Relaxed crystal structures

ZrGeTe (P4/nmm), relaxed in r2SCAN+rVV10:
{"group": "P4/nmm", "origin": 2, "cell": {"a": 3.868, "c": 8.725}, "sites": [["Ge", "2a", 0.75, 0.25, 0], ["Zr", "2c", 0.25, 0.25, 0.2444], ["Te", "2c", 0.25, 0.25, 0.6249]]}

Sc2Ge3Te (Cmcm), relaxed in r2SCAN+rVV10:
{"group": "Cmcm", "cell": {"a": 3.86, "b": 32.69, "c": 3.822}, "sites": [["Ge", "4c", 0, 0.0256, 0.25], ["Sc", "4c", 0, 0.4532, 0.25], ["Ge", "4c", 0, 0.8861, 0.25], ["Ge", "4c", 0, 0.6137, 0.25], ["Sc", "4c", 0, 0.1825, 0.25], ["Te", "4c", 0, 0.2862, 0.25]]}
